Relaxed point defects in TlKGa2S4 (C2/c)

Each is one defect in a periodic cell, named by the atoms that it adds and removes. Nearby atoms may have rearranged, and its site needn't be the most stable one. Unless it was free, the lattice is the bulk crystal's, which may come from another functional.

Tl in place of one S atom (Ga16K8S31Tl9, charge +2, atomic moments summing to 0.5 μB), loosely relaxed in r2SCAN:
64
Lattice="0 -10.4147 0 -10.4184 0 0.005 2.6064 0 -14.7823" pbc="T T T"
Tl -7.915 -9.165 -13.711
S -3.194 -8.439 -13.723
S 2.108 -3.366 -13.714
S -0.534 -5.896 -13.606
S -5.678 -0.825 -13.633
K -5.547 -5.989 -13.33
Tl -3.322 -3.112 -13.198
K -0.693 -0.435 -13.189
Ga 0.544 -4.301 -12.415
Ga -4.461 -9.739 -12.332
Ga -1.988 -7.117 -12.286
Ga -7.134 -2.027 -12.272
Tl 1.845 -6.847 -11.622
S -5.897 -8.469 -11.135
S -0.794 -3.116 -11.12
S -3.196 -0.687 -11.051
S -0.594 -8.402 -11.022
S -3.277 -5.748 -11.019
S -5.803 -3.379 -11.027
S -8.414 -0.619 -11.047
Ga -4.581 -7.166 -9.814
Ga 0.642 -1.928 -9.809
Ga -1.975 -9.701 -9.73
Ga -7.201 -4.482 -9.691
Tl -3.149 -3.094 -8.965
K -5.774 -0.528 -8.98
K -0.827 -5.874 -8.877
Tl -8.611 -8.699 -8.684
S -6.198 -6.116 -8.53
S -3.322 -8.442 -8.386
S -8.73 -3.451 -8.44
S -0.627 -0.609 -8.427
S -4.56 -1.925 -6.366
S -7.127 -9.657 -6.291
S 0.702 -7.087 -6.334
S -1.92 -4.437 -6.324
K -7.151 -4.534 -5.758
K -1.967 -9.751 -5.744
Tl -4.679 -7.221 -5.667
Tl 0.546 -2.017 -5.631
Ga -0.667 -5.811 -4.995
Ga -3.285 -3.208 -4.954
Ga -5.853 -0.643 -4.984
Ga -8.484 -8.405 -4.909
S -2.044 -7.115 -3.764
S 0.647 -9.795 -3.669
S -4.575 -9.685 -3.703
S -4.56 -4.595 -3.687
S 0.636 -4.474 -3.698
S -7.22 -1.928 -3.723
S -1.902 -1.938 -3.662
S -7.095 -7.148 -3.619
Ga -0.666 -8.383 -2.483
Ga -8.475 -5.826 -2.419
Ga -5.839 -3.209 -2.436
Ga -3.283 -0.644 -2.43
Tl -4.407 -7.255 -1.667
Tl -9.592 -2.122 -1.685
K -7.117 -9.78 -1.629
K -1.991 -4.522 -1.61
S -2.09 -9.594 -1.128
S -7.26 -4.403 -1.087
S -9.847 -7.069 -1.05
S -4.567 -1.92 -1.024

Tl in place of one S atom (Ga16K8S31Tl9, charge -2, atomic moments summing to 0.4 μB), loosely relaxed in r2SCAN:
64
Lattice="0 -10.4147 0 -10.4184 0 0.005 2.6064 0 -14.7823" pbc="T T T"
S -3.438 -8.368 -13.796
S 1.832 -3.195 -13.797
S -0.724 -5.784 -13.731
S -5.954 -0.554 -13.727
K -5.807 -5.955 -13.158
K -0.6 -0.756 -13.174
Tl 2.001 -8.532 -13.099
Tl -3.205 -3.319 -13.113
Ga -2.037 -7.16 -12.451
Ga -7.207 -1.977 -12.456
Ga -4.596 -9.726 -12.36
Ga 0.649 -4.541 -12.37
S -0.646 -8.495 -11.287
S -5.807 -3.307 -11.265
S -3.26 -0.699 -11.155
S 1.962 -5.924 -11.137
S -3.261 -5.823 -11.093
S 1.943 -0.644 -11.114
S -5.913 -8.472 -10.989
S -0.716 -3.299 -11.038
Ga -1.959 -9.734 -9.899
Ga -7.145 -4.543 -9.889
Ga 0.659 -1.993 -9.806
Ga -4.527 -7.173 -9.747
K -5.777 -0.916 -9.181
Tl -8.642 -8.62 -9.124
K -0.631 -5.956 -8.997
Tl -3.291 -3.424 -8.873
S -5.733 -5.678 -8.49
S -8.406 -3.265 -8.47
S -0.661 -0.622 -8.534
S -3.111 -8.405 -8.446
Tl -6.656 -9.171 -6.87
S 0.616 -7.077 -6.282
S -2.063 -4.658 -6.258
S -4.431 -2.031 -6.347
Tl -8.883 -0.991 -6.137
K -1.92 -9.924 -5.722
K -7.336 -4.632 -5.717
Tl -4.448 -7.036 -5.601
Ga -5.86 -0.637 -5.114
Ga -8.406 -8.433 -4.954
Ga -0.658 -5.855 -4.923
Ga -3.257 -3.271 -4.896
S -4.52 -9.735 -3.676
S -7.166 -2 -3.694
S -2.037 -7.157 -3.635
S -4.556 -4.62 -3.575
S 0.606 -4.474 -3.626
S -1.904 -1.985 -3.587
S -9.791 -9.734 -3.545
S -7.146 -7.095 -3.488
Ga -3.275 -0.664 -2.359
Ga -0.679 -8.419 -2.302
Ga -8.537 -5.808 -2.292
Ga -5.876 -3.243 -2.336
Tl -9.704 -1.976 -1.853
K -7.135 -9.845 -1.672
Tl -4.512 -7.315 -1.686
K -1.953 -4.596 -1.59
S -2.049 -9.694 -0.966
S -4.625 -1.9 -0.963
S -9.913 -7.036 -0.905
S -7.282 -4.413 -0.943

Tl in place of one K atom (Ga16K7S32Tl9, charge +2), loosely relaxed in r2SCAN:
64
Lattice="0 -10.4147 0 -10.4184 0 0.005 2.6064 0 -14.7823" pbc="T T T"
S -3.152 -8.546 -13.778
S -0.694 -5.798 -13.761
S 1.879 -3.167 -13.774
S -5.903 -0.583 -13.752
Tl 1.968 -8.515 -13.154
Tl -3.174 -3.293 -13.201
K -0.696 -0.602 -13.166
Tl -5.958 -5.785 -13.049
Ga -4.533 -9.744 -12.412
Ga -1.95 -7.161 -12.432
Ga 0.625 -4.51 -12.412
Ga -7.193 -1.911 -12.43
S -5.927 -8.365 -11.218
S -8.423 -5.888 -11.194
S -3.333 -5.779 -11.237
S -5.811 -3.285 -11.224
S -0.593 -8.397 -11.085
S -0.72 -3.244 -11.077
S -3.298 -0.706 -11.075
S -8.439 -0.572 -11.074
Ga -1.972 -9.728 -9.853
Ga -4.573 -7.124 -9.855
Ga -7.162 -4.53 -9.844
Ga 0.648 -1.927 -9.82
Tl -3.358 -3.311 -9.066
Tl -8.592 -8.54 -9.029
K -0.645 -5.805 -8.962
K -5.811 -0.537 -8.958
S -3.283 -8.417 -8.497
S -5.828 -5.795 -8.5
S -8.459 -3.243 -8.479
S -0.62 -0.569 -8.488
S -7.226 -9.834 -6.268
S 0.642 -7.153 -6.303
S -2.02 -4.651 -6.27
S -4.638 -2.019 -6.323
K -1.965 -9.751 -5.804
K -7.2 -4.587 -5.78
Tl -4.468 -7.079 -5.669
Tl 0.785 -1.805 -5.688
Ga -3.293 -3.274 -4.965
Ga -8.47 -8.447 -4.941
Ga -0.637 -5.862 -4.906
Ga -5.867 -0.69 -4.923
S -9.762 -9.825 -3.663
S -4.543 -9.731 -3.683
S -7.071 -7.174 -3.677
S -4.578 -4.655 -3.669
S -1.88 -1.962 -3.75
S -1.978 -7.147 -3.575
S -9.767 -4.519 -3.582
S -7.228 -1.975 -3.605
Ga -8.449 -5.905 -2.366
Ga -5.839 -3.273 -2.363
Ga -3.236 -0.688 -2.431
Ga -0.638 -8.488 -2.345
Tl -4.498 -7.246 -1.653
Tl -9.804 -1.929 -1.651
K -7.149 -9.769 -1.598
K -2.048 -4.47 -1.601
S -1.931 -9.825 -1.04
S -9.546 -7.371 -0.969
S -7.116 -4.634 -0.994
S -4.459 -2.043 -1.031

Tl in place of one K atom (Ga16K7S32Tl9, charge +1, atomic moments summing to 0.7 μB), relaxed in r2SCAN:
64
Lattice="0 -10.4147 0 -10.4184 0 0.005 2.6064 0 -14.7823" pbc="T T T"
S -3.183 -8.531 -13.763
S 1.92 -3.218 -13.758
S -0.675 -5.81 -13.729
S -5.887 -0.6 -13.724
Tl -3.23 -3.294 -13.175
K -0.687 -0.605 -13.176
Tl 1.981 -8.477 -13.139
Tl -5.96 -5.77 -13.076
Ga -4.538 -9.74 -12.378
Ga -1.958 -7.166 -12.413
Ga 0.639 -4.516 -12.376
Ga -7.189 -1.927 -12.405
S -3.3 -5.792 -11.17
S -5.924 -8.398 -11.149
S -0.6 -8.417 -11.079
S -8.447 -5.896 -11.123
S -5.82 -3.263 -11.147
S -0.722 -3.232 -11.081
S -3.276 -0.704 -11.07
S -8.456 -0.58 -11.082
Ga -1.971 -9.733 -9.824
Ga -4.562 -7.139 -9.82
Ga -7.172 -4.533 -9.807
Ga 0.652 -1.938 -9.812
Tl -3.332 -3.295 -9.076
Tl -8.574 -8.534 -9.033
K -0.645 -5.808 -8.979
K -5.824 -0.565 -8.979
S -3.277 -8.436 -8.456
S -5.832 -5.808 -8.47
S -0.62 -0.589 -8.47
S -8.473 -3.245 -8.444
S -7.211 -9.824 -6.304
S 0.641 -7.16 -6.325
S -1.993 -4.628 -6.297
S -4.6 -1.995 -6.348
K -1.958 -9.752 -5.791
K -7.188 -4.579 -5.777
Tl -4.48 -7.093 -5.688
Tl 0.746 -1.856 -5.706
Ga -8.468 -8.458 -4.967
Ga -3.273 -3.263 -4.984
Ga -5.856 -0.682 -4.958
Ga -0.637 -5.867 -4.929
S -9.763 -9.831 -3.69
S -4.553 -9.726 -3.693
S -7.08 -7.176 -3.703
S -4.562 -4.636 -3.693
S -1.881 -1.962 -3.74
S -1.985 -7.15 -3.611
S -9.768 -4.518 -3.619
S -7.218 -1.963 -3.647
Ga -0.635 -8.488 -2.376
Ga -8.448 -5.902 -2.393
Ga -5.835 -3.261 -2.396
Ga -3.247 -0.685 -2.435
Tl -4.528 -7.208 -1.666
Tl -9.775 -1.95 -1.67
K -7.17 -9.759 -1.598
K -2.036 -4.48 -1.598
S -1.937 -9.813 -1.06
S -9.606 -7.323 -1.008
S -7.122 -4.604 -1.046
S -4.492 -2.011 -1.039
